Relaxed structures from a DFT study of these cases:
- a 2-atom Ti cluster on monolayer MoS2
- a single Ti adatom on monolayer MoS2
- a 3-atom Ti cluster on monolayer MoS2
- a 4-atom Ti cluster on monolayer MoS2
- a 5-atom Ti cluster on monolayer MoS2
- a 6-atom Ti cluster on monolayer MoS2

They can include metastable forms and reference structures, such as a clean host or a free molecule. Learned potentials proposed many of the starting structures, and made any amorphous part.

A slab (Mo16S32Ti4, net moment 4 μB), relaxed in r2SCAN+rVV10:
52
Lattice="12.6896 0 0 6.3448 10.9895 0 0 0 21.6" pbc="T T F"
S 4.75 0.9 1.96
S 7.931 0.914 1.951
S 11.112 0.9 1.96
S 1.586 0.951 2.022
S 3.172 3.663 2.012
S 6.352 3.678 1.96
S 9.511 3.679 1.961
S 12.691 3.663 2.013
S 4.73 6.397 2.023
S 7.931 6.415 1.999
S 11.131 6.397 2.023
S 14.276 6.397 2.026
S 12.677 9.15 1.966
S 6.346 9.157 2.001
S 9.516 9.157 2.001
S 15.875 9.15 1.966
Mo 3.195 0.011 3.546
Mo 6.348 0 3.516
Mo 9.514 0 3.517
Mo 12.667 0.011 3.547
Mo 4.798 2.72 3.514
Mo 7.931 2.745 3.515
Mo 11.064 2.72 3.515
Mo 14.276 2.811 3.55
Mo 6.346 5.474 3.545
Mo 9.516 5.474 3.545
Mo 14.276 8.284 3.526
Mo 12.726 5.461 3.557
Mo 15.826 5.46 3.556
Mo 7.931 8.244 3.557
Mo 11.122 8.256 3.55
Mo 17.429 8.256 3.55
S 1.587 0.949 5.124
S 4.787 0.906 5.09
S 7.931 0.916 5.067
S 11.075 0.906 5.091
S 6.366 3.643 5.087
S 9.496 3.643 5.087
S 4.742 6.399 5.129
S 7.931 6.399 5.099
S 11.12 6.4 5.13
S 6.337 9.166 5.101
S 9.525 9.166 5.101
S 12.695 9.188 5.093
S 15.857 9.188 5.094
S 3.326 3.576 5.291
S 12.535 3.576 5.293
S 14.275 6.602 5.335
Ti 14.276 2.959 6.634
Ti 12.844 5.395 6.63
Ti 15.706 5.394 6.63
Ti 14.277 4.663 8.729

A slab (Mo16S32Ti4, net moment 2 μB), relaxed in r2SCAN+rVV10:
52
Lattice="12.6896 0 0 6.3448 10.9895 0 0 0 21.6" pbc="T T F"
S 11.102 0.804 1.829
S 12.777 3.651 1.814
S 4.774 0.846 1.925
S 1.63 0.859 1.907
S 6.41 3.546 1.879
S 3.211 3.612 1.895
S 9.511 3.662 1.877
S 4.75 6.401 1.851
S 7.921 6.382 1.906
S 11.123 6.388 1.904
S 14.319 6.377 1.902
S 6.383 9.094 1.91
S 15.868 9.107 1.905
S 7.958 0.892 1.952
S 9.521 9.095 1.967
S 12.675 9.109 1.952
Mo 11.17 2.704 3.283
Mo 6.348 5.413 3.332
Mo 1.606 2.703 3.444
Mo 12.735 5.437 3.418
Mo 9.508 5.469 3.439
Mo 4.786 8.207 3.45
Mo 6.359 10.955 3.433
Mo 4.774 2.682 3.458
Mo 8.031 2.75 3.495
Mo 3.22 5.441 3.454
Mo 7.936 8.174 3.513
Mo 11.093 8.172 3.503
Mo 14.296 8.195 3.475
Mo 9.538 10.947 3.502
Mo 15.896 10.939 3.458
Mo 12.696 10.954 3.495
S 1.577 0.885 5.008
S 4.78 0.883 5.049
S 7.998 0.892 5.042
S 11.092 0.969 4.96
S 3.185 3.614 5.006
S 6.371 3.619 5.044
S 12.638 3.608 4.986
S 14.318 6.344 5
S 4.885 6.364 4.986
S 6.343 9.141 5.008
S 12.703 9.1 5.039
S 15.894 9.109 5.014
S 11.168 6.237 5.071
S 9.492 9.108 5.08
Ti 10.128 3.936 5.43
Ti 7.344 5.73 5.788
Ti 9.298 7.079 6.37
Ti 8.049 2.81 6.509
S 9.034 4.756 7.428
S 7.354 7.475 7.414

A slab (Mo16S32Ti4, net moment 4 μB), relaxed in PBEsol:
52
Lattice="12.5632 0 0 6.2816 10.8801 0 0 0 21.3849" pbc="T T F"
S 4.709 0.908 1.923
S 7.861 0.889 1.918
S 6.27 3.645 1.932
S 10.976 6.344 1.95
S 9.401 9.068 1.932
S 12.582 9.068 1.918
S 1.558 0.892 1.951
S 10.995 0.912 1.966
S 3.147 3.644 1.951
S 9.416 3.643 1.95
S 12.572 3.622 1.964
S 4.721 6.347 1.97
S 7.874 6.334 1.997
S 14.13 6.343 1.966
S 6.286 9.058 1.97
S 15.713 9.061 1.962
Mo 6.281 0.001 3.484
Mo 9.404 0.011 3.509
Mo 1.608 2.699 3.485
Mo 4.718 2.711 3.496
Mo 7.82 2.696 3.474
Mo 10.973 2.748 3.49
Mo 3.143 5.438 3.521
Mo 6.284 5.417 3.528
Mo 9.468 5.414 3.522
Mo 12.529 5.443 3.49
Mo 4.715 8.158 3.529
Mo 7.873 8.169 3.528
Mo 10.997 8.2 3.474
Mo 14.115 8.17 3.509
Mo 6.284 10.879 3.521
Mo 9.434 10.878 3.496
S 1.585 0.864 5.132
S 4.718 0.903 5.054
S 7.83 0.9 5.058
S 10.988 0.936 5.104
S 3.185 3.636 5.132
S 6.279 3.6 5.069
S 12.598 3.607 5.121
S 4.716 6.343 5.084
S 7.892 6.324 5.112
S 14.106 6.336 5.104
S 6.287 9.064 5.084
S 9.444 9.082 5.069
S 12.558 9.089 5.058
S 15.691 9.074 5.068
S 9.278 3.525 5.218
S 11.009 6.523 5.218
Ti 14.114 2.731 6.537
Ti 11.01 2.951 6.567
Ti 9.68 5.292 6.567
Ti 12.372 5.309 6.567

A slab (Mo16S32Ti4, net moment 4 μB), relaxed in rev-vdW-DF2:
52
Lattice="12.6803 0 0 6.3402 10.9815 0 0 0 21.5842" pbc="T T F"
S 4.754 0.916 1.945
S 7.932 0.899 1.942
S 12.698 9.153 1.942
S 1.573 0.9 1.974
S 11.097 0.92 1.989
S 3.178 3.678 1.974
S 6.329 3.677 1.956
S 9.503 3.675 1.976
S 12.688 3.656 1.986
S 4.764 6.406 1.993
S 7.947 6.393 2.021
S 11.079 6.405 1.976
S 14.262 6.402 1.989
S 6.345 9.144 1.992
S 15.859 9.146 1.984
S 9.49 9.152 1.956
Mo 6.34 0 3.518
Mo 9.491 0.01 3.541
Mo 1.624 2.723 3.515
Mo 4.763 2.735 3.528
Mo 7.892 2.72 3.509
Mo 11.075 2.773 3.523
Mo 12.646 5.495 3.523
Mo 14.247 8.247 3.541
Mo 11.1 8.278 3.509
Mo 9.523 10.98 3.527
Mo 3.172 5.489 3.553
Mo 6.341 5.468 3.56
Mo 9.557 5.463 3.556
Mo 4.759 8.234 3.56
Mo 7.946 8.247 3.56
Mo 6.343 10.98 3.553
S 4.763 0.911 5.095
S 7.902 0.906 5.1
S 11.09 0.941 5.145
S 6.334 3.634 5.11
S 4.76 6.404 5.125
S 14.24 6.398 5.145
S 6.345 9.148 5.125
S 9.53 9.169 5.11
S 12.677 9.175 5.1
S 15.838 9.158 5.109
S 1.601 0.874 5.174
S 12.716 3.64 5.165
S 3.214 3.668 5.174
S 7.962 6.384 5.152
S 9.369 3.56 5.268
S 11.112 6.579 5.268
Ti 14.241 2.759 6.608
Ti 11.118 2.989 6.637
Ti 9.785 5.332 6.642
Ti 12.481 5.349 6.637

A slab (Mo16S32Ti4, net moment 4 μB), relaxed in PBEsol:
52
Lattice="12.5632 0 0 6.2816 10.8801 0 0 0 21.3849" pbc="T T F"
S 4.705 0.89 1.921
S 7.852 0.904 1.917
S 10.999 0.89 1.922
S 6.289 3.642 1.924
S 9.416 3.642 1.924
S 12.551 9.059 1.93
S 15.717 9.058 1.929
S 1.57 0.943 1.981
S 3.139 3.629 1.974
S 12.565 3.629 1.974
S 4.686 6.334 1.982
S 7.852 6.35 1.963
S 11.018 6.334 1.982
S 14.134 6.326 1.988
S 6.282 9.066 1.963
S 9.422 9.066 1.962
Mo 3.162 0.014 3.509
Mo 12.542 0.014 3.509
Mo 4.747 2.692 3.48
Mo 7.852 2.717 3.482
Mo 10.958 2.692 3.48
Mo 14.134 2.778 3.516
Mo 6.28 5.421 3.511
Mo 9.424 5.422 3.512
Mo 12.588 5.412 3.525
Mo 15.679 5.411 3.525
Mo 7.852 8.163 3.521
Mo 11.01 8.171 3.515
Mo 14.134 8.195 3.492
Mo 17.257 8.171 3.515
Mo 12.565 10.879 3.486
Mo 15.702 10.879 3.485
S 7.852 0.907 5.04
S 1.571 0.937 5.091
S 4.735 0.9 5.061
S 10.968 0.9 5.062
S 6.298 3.605 5.058
S 9.406 3.605 5.058
S 4.702 6.342 5.103
S 7.852 6.336 5.067
S 11.002 6.343 5.103
S 6.273 9.077 5.068
S 9.431 9.077 5.067
S 12.57 9.09 5.064
S 15.697 9.091 5.064
S 3.287 3.543 5.237
S 12.416 3.543 5.238
S 14.133 6.527 5.28
Ti 14.134 2.915 6.584
Ti 12.697 5.352 6.582
Ti 15.57 5.351 6.583
Ti 14.134 4.634 8.614

A slab (Mo16S32Ti4, net moment 4 μB), relaxed in rev-vdW-DF2:
52
Lattice="12.6803 0 0 6.3402 10.9815 0 0 0 21.5842" pbc="T T F"
S 4.749 0.899 1.945
S 7.926 0.912 1.94
S 11.101 0.899 1.945
S 6.347 3.676 1.946
S 9.504 3.675 1.947
S 1.585 0.95 2.004
S 3.17 3.662 1.997
S 12.681 3.662 1.998
S 4.731 6.393 2.005
S 7.925 6.409 1.985
S 11.12 6.393 2.005
S 14.265 6.387 2.012
S 12.669 9.143 1.953
S 15.862 9.143 1.953
S 6.341 9.151 1.985
S 9.51 9.151 1.985
Mo 3.193 0.013 3.542
Mo 12.658 0.014 3.541
Mo 4.793 2.717 3.513
Mo 7.925 2.742 3.513
Mo 11.058 2.717 3.513
Mo 14.266 2.805 3.548
Mo 6.339 5.471 3.544
Mo 9.511 5.471 3.543
Mo 11.113 8.248 3.547
Mo 17.418 8.248 3.547
Mo 14.266 8.272 3.526
Mo 12.683 10.98 3.517
Mo 15.848 10.98 3.518
Mo 12.707 5.461 3.556
Mo 15.824 5.461 3.555
Mo 7.925 8.239 3.553
S 1.585 0.943 5.133
S 4.781 0.906 5.103
S 7.925 0.915 5.08
S 11.07 0.906 5.103
S 6.36 3.638 5.099
S 9.491 3.639 5.099
S 4.748 6.402 5.144
S 7.925 6.396 5.109
S 11.102 6.402 5.145
S 6.332 9.161 5.109
S 9.518 9.161 5.11
S 12.686 9.177 5.106
S 15.845 9.177 5.106
S 3.316 3.579 5.288
S 12.534 3.578 5.289
S 14.265 6.585 5.332
Ti 14.266 2.947 6.648
Ti 12.817 5.402 6.649
Ti 15.713 5.401 6.65
Ti 14.265 4.667 8.683

A slab (Mo16S32Ti5, net moment 4 μB), relaxed in r2SCAN+rVV10:
53
Lattice="12.6896 0 0 6.3448 10.9895 0 0 0 21.6" pbc="T T F"
S 1.588 0.928 1.977
S 4.756 0.938 1.971
S 7.927 0.929 1.975
S 11.104 0.926 1.973
S 3.18 3.691 2.008
S 6.334 3.694 2.004
S 9.509 3.669 1.988
S 12.699 3.674 1.987
S 7.932 6.385 1.996
S 11.105 6.394 1.98
S 14.276 6.386 1.996
S 6.335 9.123 2.001
S 15.872 9.123 1.996
S 9.52 9.157 1.955
S 12.684 9.158 1.954
S 4.76 6.46 2.073
Mo 7.927 2.764 3.538
Mo 11.108 2.785 3.522
Mo 14.271 2.762 3.543
Mo 7.968 8.213 3.528
Mo 11.103 8.24 3.519
Mo 14.239 8.214 3.526
Mo 6.331 10.955 3.482
Mo 9.525 10.974 3.515
Mo 12.679 10.977 3.514
Mo 15.871 10.957 3.478
Mo 4.758 2.758 3.555
Mo 6.371 5.51 3.583
Mo 9.536 5.494 3.555
Mo 12.674 5.495 3.558
Mo 15.839 5.51 3.584
Mo 17.447 8.329 3.591
S 1.591 0.915 5.088
S 4.758 0.903 5.079
S 7.925 0.921 5.085
S 11.106 0.92 5.116
S 3.172 3.661 5.114
S 6.345 3.663 5.119
S 7.968 6.41 5.117
S 11.103 6.43 5.104
S 14.246 6.414 5.117
S 9.54 9.154 5.081
S 12.664 9.157 5.076
S 9.508 3.658 5.154
S 12.699 3.659 5.165
S 4.758 6.476 5.172
S 6.525 9.076 5.332
S 15.691 9.084 5.318
Ti 9.619 0.023 6.586
Ti 12.59 0.007 6.579
Ti 17.445 8.604 6.678
Ti 11.1 2.449 6.808
Ti 11.064 0.11 8.604

A slab (Mo16S32Ti5), relaxed in r2SCAN+rVV10:
53
Lattice="12.6896 0 0 6.3448 10.9895 0 0 0 21.6" pbc="T T F"
S 12.689 3.659 1.946
S 11.096 6.397 1.947
S 14.283 6.397 1.947
S 1.597 0.907 1.991
S 4.762 0.913 2.036
S 7.927 0.913 2.037
S 11.093 0.907 1.991
S 3.194 3.659 1.991
S 6.344 3.657 2.02
S 9.495 3.659 1.991
S 4.764 6.407 1.992
S 7.926 6.407 1.992
S 6.346 9.139 1.959
S 9.532 9.182 1.989
S 12.69 9.187 1.97
S 15.848 9.181 1.989
Mo 11.122 2.779 3.524
Mo 14.257 2.779 3.524
Mo 9.537 5.505 3.534
Mo 12.69 5.49 3.509
Mo 15.842 5.505 3.534
Mo 11.13 8.215 3.513
Mo 14.25 8.215 3.513
Mo 7.951 8.267 3.5
Mo 17.429 8.267 3.5
Mo 6.344 10.947 3.481
Mo 9.499 10.98 3.547
Mo 15.88 10.98 3.547
Mo 4.753 2.759 3.579
Mo 7.937 2.758 3.579
Mo 6.345 5.5 3.562
Mo 12.69 10.958 3.576
S 3.149 3.683 5.1
S 6.345 3.678 5.129
S 9.54 3.683 5.1
S 12.69 3.693 5.087
S 4.747 6.444 5.123
S 7.942 6.443 5.122
S 11.126 6.398 5.08
S 14.254 6.398 5.08
S 6.345 9.117 5.138
S 12.69 9.115 5.1
S 4.733 0.906 5.156
S 7.957 0.906 5.156
S 1.536 1.008 5.208
S 11.155 1.008 5.209
S 9.666 9.061 5.282
S 15.713 9.062 5.281
Ti 7.94 8.458 6.636
Ti 17.438 8.46 6.635
Ti 6.344 10.821 6.609
Ti 9.297 10.864 6.628
Ti 16.081 10.864 6.628

A slab (Mo16S32Ti5), relaxed in r2SCAN+rVV10:
53
Lattice="12.6896 0 0 6.3448 10.9895 0 0 0 21.6" pbc="T T F"
S 1.594 0.939 2.007
S 4.751 0.939 2.007
S 7.914 0.926 1.984
S 11.12 0.925 1.985
S 6.34 3.641 1.991
S 9.518 3.647 1.985
S 12.694 3.64 1.992
S 4.752 6.383 1.998
S 7.941 6.409 1.957
S 11.095 6.409 1.957
S 14.282 6.383 1.999
S 6.349 9.164 1.978
S 9.518 9.171 1.978
S 12.686 9.165 1.979
S 15.862 9.17 1.984
S 3.172 3.7 2.055
Mo 6.346 0.008 3.54
Mo 9.516 0.049 3.517
Mo 12.689 0.007 3.54
Mo 6.384 5.471 3.524
Mo 9.518 5.491 3.526
Mo 12.651 5.471 3.524
Mo 4.757 8.218 3.495
Mo 7.937 8.223 3.52
Mo 11.098 8.223 3.521
Mo 14.278 8.218 3.496
Mo 3.172 0.006 3.554
Mo 7.93 2.749 3.559
Mo 11.103 2.748 3.56
Mo 4.777 2.766 3.58
Mo 14.257 2.765 3.58
Mo 15.862 5.557 3.577
S 1.585 0.914 5.111
S 4.759 0.915 5.111
S 11.114 0.919 5.15
S 6.367 3.672 5.121
S 9.517 3.675 5.1
S 12.666 3.671 5.121
S 7.952 6.406 5.086
S 11.083 6.406 5.086
S 9.517 9.141 5.082
S 6.349 9.157 5.107
S 12.686 9.158 5.107
S 15.863 9.169 5.126
S 7.918 0.923 5.152
S 3.172 3.721 5.169
S 4.914 6.346 5.293
S 14.121 6.347 5.293
Ti 14.398 8.243 6.597
Ti 17.327 8.241 6.597
Ti 15.863 5.865 6.695
Ti 15.857 10.829 6.726
Ti 15.862 8.505 8.625

A slab (Mo16S32Ti5, net moment 2 μB), relaxed in r2SCAN+rVV10:
53
Lattice="12.6896 0 0 6.3448 10.9895 0 0 0 21.6" pbc="T T F"
S 1.589 0.927 1.977
S 4.759 0.936 1.974
S 7.928 0.929 1.978
S 11.103 0.926 1.967
S 3.178 3.691 2.01
S 6.339 3.69 2.01
S 9.502 3.674 1.982
S 12.703 3.674 1.981
S 7.929 6.391 1.995
S 11.103 6.401 1.976
S 14.279 6.39 1.994
S 6.337 9.123 2.001
S 15.871 9.124 2
S 9.52 9.159 1.957
S 12.686 9.16 1.956
S 4.758 6.459 2.07
Mo 7.936 2.76 3.545
Mo 11.103 2.789 3.511
Mo 14.269 2.759 3.545
Mo 9.531 5.497 3.55
Mo 12.676 5.497 3.549
Mo 7.968 8.215 3.532
Mo 11.104 8.242 3.52
Mo 14.239 8.214 3.53
Mo 6.33 10.96 3.479
Mo 9.526 10.975 3.518
Mo 12.682 10.975 3.518
Mo 15.877 10.959 3.479
Mo 4.759 2.756 3.554
Mo 6.368 5.514 3.583
Mo 15.838 5.513 3.585
Mo 17.448 8.325 3.589
S 1.585 0.908 5.088
S 4.759 0.903 5.082
S 7.932 0.909 5.089
S 11.105 0.932 5.115
S 3.17 3.661 5.114
S 6.345 3.663 5.114
S 12.69 3.661 5.148
S 7.964 6.409 5.119
S 11.104 6.428 5.098
S 14.241 6.411 5.119
S 9.544 9.157 5.083
S 12.665 9.156 5.082
S 9.515 3.662 5.15
S 4.759 6.473 5.174
S 6.523 9.069 5.34
S 15.688 9.072 5.329
Ti 9.642 0.004 6.587
Ti 12.569 0.002 6.584
Ti 17.446 8.592 6.689
Ti 11.1 2.44 6.861
Ti 17.425 10.927 8.65

A slab (Mo16S32Ti5, net moment 4 μB), relaxed in r2SCAN+rVV10:
53
Lattice="12.6896 0 0 6.3448 10.9895 0 0 0 21.6" pbc="T T F"
S 6.361 3.685 1.85
S 9.572 3.69 1.848
S 6.474 9.209 1.849
S 15.817 9.214 1.788
S 4.752 0.924 1.878
S 7.961 0.937 1.855
S 1.631 0.994 1.919
S 11.147 0.98 1.88
S 12.74 3.708 1.943
S 3.185 3.751 1.943
S 4.78 6.447 1.867
S 7.915 6.44 1.932
S 14.326 6.423 1.924
S 11.172 6.461 1.889
S 12.697 9.177 1.883
S 9.516 9.139 1.958
Mo 17.475 8.329 3.25
Mo 6.368 0.027 3.425
Mo 9.561 0.022 3.408
Mo 12.723 0.07 3.433
Mo 4.778 2.757 3.411
Mo 7.992 2.77 3.388
Mo 9.555 5.527 3.381
Mo 14.301 8.273 3.427
Mo 3.182 0.03 3.473
Mo 1.626 2.804 3.512
Mo 11.129 2.801 3.465
Mo 6.322 5.529 3.452
Mo 12.724 5.534 3.488
Mo 3.255 5.593 3.504
Mo 7.922 8.19 3.516
Mo 11.149 8.254 3.468
S 6.406 3.624 4.892
S 15.945 9.113 4.934
S 1.607 0.949 5.032
S 4.795 0.941 4.992
S 7.982 0.936 4.955
S 11.113 0.955 4.99
S 12.707 3.709 5.044
S 9.493 3.767 5.006
S 11.06 6.441 5.026
S 14.337 6.482 5.035
S 9.553 9.144 5.029
S 6.315 9.213 4.996
S 12.74 9.201 4.992
S 3.28 3.761 5.063
Ti 5.113 7.227 5.599
Ti 7.919 5.846 5.689
Ti 5.138 4.835 6.451
Ti 7.831 8.322 6.525
S 4.115 6.614 7.704
S 7.2 4.582 7.759
Ti 6.461 6.714 8.059

A slab (Mo16S32Ti5), relaxed in PBEsol:
53
Lattice="12.5632 0 0 6.2816 10.8801 0 0 0 21.3849" pbc="T T F"
S 12.563 3.613 1.913
S 10.983 6.324 1.906
S 14.143 6.324 1.906
S 6.282 9.053 1.929
S 9.435 9.088 1.942
S 12.563 9.1 1.915
S 15.692 9.088 1.942
S 1.582 0.903 1.951
S 4.712 0.91 1.995
S 7.852 0.91 1.995
S 10.981 0.903 1.951
S 3.167 3.624 1.957
S 6.282 3.627 1.996
S 9.397 3.624 1.957
S 4.72 6.34 1.965
S 7.843 6.34 1.965
Mo 11.003 2.748 3.494
Mo 14.124 2.748 3.494
Mo 6.282 5.447 3.547
Mo 12.563 5.431 3.471
Mo 9.44 5.452 3.505
Mo 15.686 5.452 3.505
Mo 11.023 8.135 3.466
Mo 14.103 8.135 3.466
Mo 7.879 8.184 3.475
Mo 17.248 8.184 3.475
Mo 6.282 10.851 3.452
Mo 9.403 10.867 3.505
Mo 12.563 10.851 3.531
Mo 15.724 10.867 3.505
Mo 4.704 2.729 3.55
Mo 7.859 2.729 3.55
S 11.02 6.338 5.046
S 14.106 6.338 5.046
S 4.678 0.882 5.125
S 7.885 0.882 5.125
S 3.118 3.646 5.076
S 6.282 3.634 5.107
S 9.445 3.646 5.076
S 12.563 3.65 5.057
S 4.691 6.394 5.096
S 7.873 6.394 5.096
S 6.282 9.039 5.085
S 12.563 9.032 5.062
S 1.54 0.995 5.17
S 11.024 0.995 5.17
S 9.599 8.965 5.223
S 15.528 8.965 5.223
Ti 6.282 10.72 6.548
Ti 7.891 8.452 6.59
Ti 17.236 8.452 6.59
Ti 9.21 10.697 6.557
Ti 15.917 10.697 6.557

A slab (Mo16S32Ti5), relaxed in rev-vdW-DF2:
53
Lattice="12.6803 0 0 6.3402 10.9815 0 0 0 21.5842" pbc="T T F"
S 12.68 3.649 1.937
S 11.088 6.385 1.93
S 14.273 6.385 1.93
S 12.681 9.181 1.94
S 1.594 0.913 1.976
S 4.756 0.917 2.016
S 7.925 0.916 2.016
S 11.086 0.913 1.976
S 3.193 3.659 1.979
S 6.34 3.659 2.014
S 9.488 3.659 1.979
S 4.762 6.401 1.986
S 7.919 6.401 1.986
S 6.34 9.138 1.953
S 9.523 9.17 1.968
S 15.838 9.17 1.968
Mo 11.106 2.775 3.527
Mo 14.254 2.776 3.527
Mo 9.529 5.503 3.536
Mo 12.68 5.483 3.506
Mo 15.832 5.503 3.536
Mo 11.126 8.211 3.502
Mo 14.235 8.211 3.502
Mo 7.952 8.26 3.508
Mo 17.409 8.259 3.508
Mo 6.34 10.95 3.486
Mo 9.49 10.968 3.537
Mo 15.87 10.968 3.537
Mo 4.748 2.755 3.579
Mo 7.932 2.755 3.579
Mo 6.34 5.496 3.574
Mo 12.68 10.951 3.563
S 3.15 3.681 5.117
S 6.34 3.668 5.146
S 9.53 3.681 5.117
S 12.68 3.686 5.1
S 4.737 6.447 5.134
S 7.944 6.447 5.134
S 11.122 6.395 5.089
S 14.239 6.395 5.089
S 6.34 9.121 5.136
S 12.68 9.117 5.105
S 4.725 0.894 5.162
S 7.956 0.894 5.162
S 1.553 1.003 5.216
S 11.127 1.003 5.216
S 9.682 9.054 5.274
S 15.679 9.054 5.274
Ti 6.34 10.814 6.615
Ti 9.275 10.79 6.633
Ti 16.086 10.79 6.633
Ti 7.964 8.546 6.667
Ti 17.397 8.547 6.667

A slab (Mo16S32Ti5), relaxed in PBEsol:
53
Lattice="12.5632 0 0 6.2816 10.8801 0 0 0 21.3849" pbc="T T F"
S 7.863 6.34 1.916
S 10.982 6.341 1.917
S 6.286 9.078 1.932
S 9.423 9.084 1.934
S 12.559 9.078 1.934
S 15.704 9.081 1.948
S 1.581 0.939 1.968
S 4.701 0.939 1.968
S 7.839 0.918 1.952
S 11.005 0.917 1.952
S 6.281 3.6 1.959
S 9.423 3.604 1.958
S 12.563 3.599 1.96
S 3.14 3.668 2.024
S 4.701 6.314 1.953
S 14.144 6.314 1.953
Mo 3.141 0.008 3.515
Mo 6.277 0.012 3.504
Mo 9.421 0.046 3.493
Mo 12.568 0.011 3.503
Mo 7.85 2.715 3.536
Mo 10.994 2.715 3.537
Mo 6.317 5.417 3.488
Mo 9.423 5.435 3.494
Mo 12.528 5.417 3.488
Mo 4.717 8.131 3.455
Mo 7.856 8.141 3.477
Mo 10.989 8.142 3.479
Mo 14.129 8.131 3.457
Mo 4.729 2.744 3.55
Mo 14.116 2.744 3.551
Mo 15.704 5.507 3.551
S 9.422 9.049 5.043
S 1.573 0.906 5.08
S 4.708 0.907 5.079
S 7.831 0.893 5.129
S 11.013 0.891 5.127
S 6.301 3.642 5.097
S 9.422 3.638 5.077
S 12.543 3.642 5.097
S 3.141 3.693 5.146
S 7.869 6.346 5.054
S 10.976 6.346 5.054
S 6.292 9.071 5.066
S 12.553 9.072 5.067
S 15.706 9.059 5.067
S 4.868 6.287 5.237
S 13.978 6.287 5.236
Ti 14.247 8.166 6.547
Ti 17.163 8.165 6.548
Ti 15.705 5.841 6.641
Ti 15.701 10.675 6.646
Ti 15.703 8.398 8.508

A slab (Mo16S32Ti5), relaxed in rev-vdW-DF2:
53
Lattice="12.6803 0 0 6.3402 10.9815 0 0 0 21.5842" pbc="T T F"
S 7.936 6.401 1.941
S 11.085 6.401 1.941
S 1.595 0.943 1.992
S 4.745 0.943 1.992
S 7.91 0.925 1.973
S 11.11 0.924 1.973
S 6.339 3.636 1.979
S 9.51 3.641 1.977
S 12.681 3.636 1.98
S 3.17 3.7 2.044
S 4.748 6.376 1.978
S 14.273 6.376 1.978
S 6.345 9.161 1.96
S 9.511 9.167 1.96
S 12.676 9.161 1.96
S 15.851 9.163 1.971
Mo 6.336 0.012 3.538
Mo 9.509 0.049 3.52
Mo 12.685 0.011 3.538
Mo 6.377 5.467 3.521
Mo 9.51 5.486 3.526
Mo 12.644 5.467 3.521
Mo 4.759 8.206 3.491
Mo 7.93 8.216 3.514
Mo 11.09 8.216 3.514
Mo 14.262 8.206 3.492
Mo 3.17 0.007 3.551
Mo 7.923 2.742 3.563
Mo 11.096 2.741 3.564
Mo 4.772 2.767 3.58
Mo 14.248 2.767 3.58
Mo 15.85 5.558 3.582
S 1.588 0.916 5.123
S 4.752 0.917 5.123
S 6.361 3.672 5.136
S 9.51 3.67 5.115
S 12.659 3.672 5.136
S 7.944 6.403 5.097
S 11.076 6.403 5.097
S 9.51 9.133 5.089
S 6.352 9.155 5.113
S 12.669 9.155 5.114
S 15.851 9.153 5.118
S 7.904 0.909 5.169
S 11.115 0.907 5.167
S 3.17 3.72 5.183
S 4.902 6.349 5.281
S 14.119 6.349 5.28
Ti 14.387 8.24 6.613
Ti 17.314 8.239 6.613
Ti 15.851 5.926 6.728
Ti 15.848 10.781 6.717
Ti 15.849 8.508 8.601

A slab (Mo16S32Ti6, net moment 6 μB), relaxed in r2SCAN+rVV10:
54
Lattice="12.6896 0 0 6.3448 10.9895 0 0 0 21.6" pbc="T T F"
S 11.104 0.909 1.929
S 9.511 3.667 1.929
S 12.696 3.667 1.929
S 4.758 6.41 1.896
S 1.615 0.899 1.979
S 7.902 0.899 1.979
S 3.193 3.652 1.987
S 6.324 3.652 1.986
S 7.93 6.434 1.987
S 11.103 6.443 1.98
S 14.277 6.434 1.987
S 6.364 9.145 1.987
S 15.842 9.145 1.986
S 4.759 0.915 2.05
S 9.518 9.159 2.05
S 12.689 9.158 2.05
Mo 3.215 5.519 3.446
Mo 6.301 5.519 3.446
Mo 4.758 8.192 3.446
Mo 9.534 0.032 3.513
Mo 12.672 0.032 3.514
Mo 7.968 2.746 3.513
Mo 11.103 2.747 3.486
Mo 14.239 2.746 3.513
Mo 9.536 5.464 3.514
Mo 12.671 5.464 3.513
Mo 3.145 0.016 3.59
Mo 6.373 0.016 3.59
Mo 4.759 2.774 3.558
Mo 7.908 8.229 3.558
Mo 11.104 8.21 3.59
Mo 14.299 8.229 3.558
S 1.544 0.941 5.101
S 7.974 0.94 5.101
S 11.103 0.953 5.065
S 9.55 3.644 5.065
S 12.657 3.644 5.065
S 4.759 6.411 5.097
S 11.104 6.361 5.101
S 4.759 0.949 5.171
S 9.489 9.142 5.171
S 12.719 9.142 5.171
S 3.044 3.645 5.252
S 6.474 3.645 5.252
S 8.011 6.308 5.252
S 14.196 6.308 5.252
S 6.296 9.278 5.252
S 15.911 9.279 5.252
Ti 4.759 2.972 6.606
Ti 3.278 5.555 6.581
Ti 6.24 5.555 6.581
Ti 4.758 8.121 6.581
Ti 7.738 8.13 6.606
Ti 14.47 8.13 6.606

A slab (Mo16S32Ti6, net moment 4 μB), relaxed in r2SCAN+rVV10:
54
Lattice="12.6896 0 0 6.3448 10.9895 0 0 0 21.6" pbc="T T F"
S 14.267 6.421 1.925
S 15.863 9.159 1.944
S 1.592 0.897 1.958
S 4.779 0.932 2.003
S 7.927 0.947 1.994
S 11.081 0.937 1.997
S 3.198 3.657 1.967
S 12.659 3.665 1.977
S 4.801 6.414 1.967
S 7.937 6.389 2.026
S 11.065 6.417 1.992
S 6.356 9.154 1.98
S 9.513 9.158 1.993
S 12.676 9.157 1.957
S 6.357 3.648 2.055
S 9.511 3.649 2.064
Mo 3.194 0.017 3.51
Mo 12.668 0.016 3.495
Mo 1.582 2.734 3.456
Mo 12.696 5.534 3.505
Mo 15.86 5.54 3.483
Mo 14.274 8.242 3.504
Mo 11.117 8.26 3.542
Mo 17.429 8.255 3.517
Mo 12.716 10.966 3.535
Mo 15.833 10.965 3.527
Mo 4.735 2.733 3.552
Mo 7.931 2.703 3.609
Mo 11.133 2.73 3.562
Mo 6.335 5.503 3.58
Mo 9.527 5.5 3.595
Mo 7.932 8.237 3.559
S 1.577 0.897 5.118
S 7.933 0.863 5.13
S 3.152 3.777 5.144
S 4.727 6.438 5.085
S 7.927 6.417 5.132
S 11.134 6.436 5.103
S 14.285 6.433 5.06
S 12.715 9.138 5.089
S 15.843 9.137 5.078
S 6.338 9.167 5.106
S 9.51 9.184 5.131
S 6.299 3.646 5.18
S 9.566 3.637 5.182
S 12.728 3.773 5.178
S 4.88 0.799 5.317
S 10.981 0.818 5.299
Ti 1.619 2.687 6.551
Ti 12.736 0.129 6.653
Ti 3.097 0.229 6.675
Ti 4.441 2.58 6.654
Ti 11.443 2.564 6.692
Ti 1.327 1.297 8.624
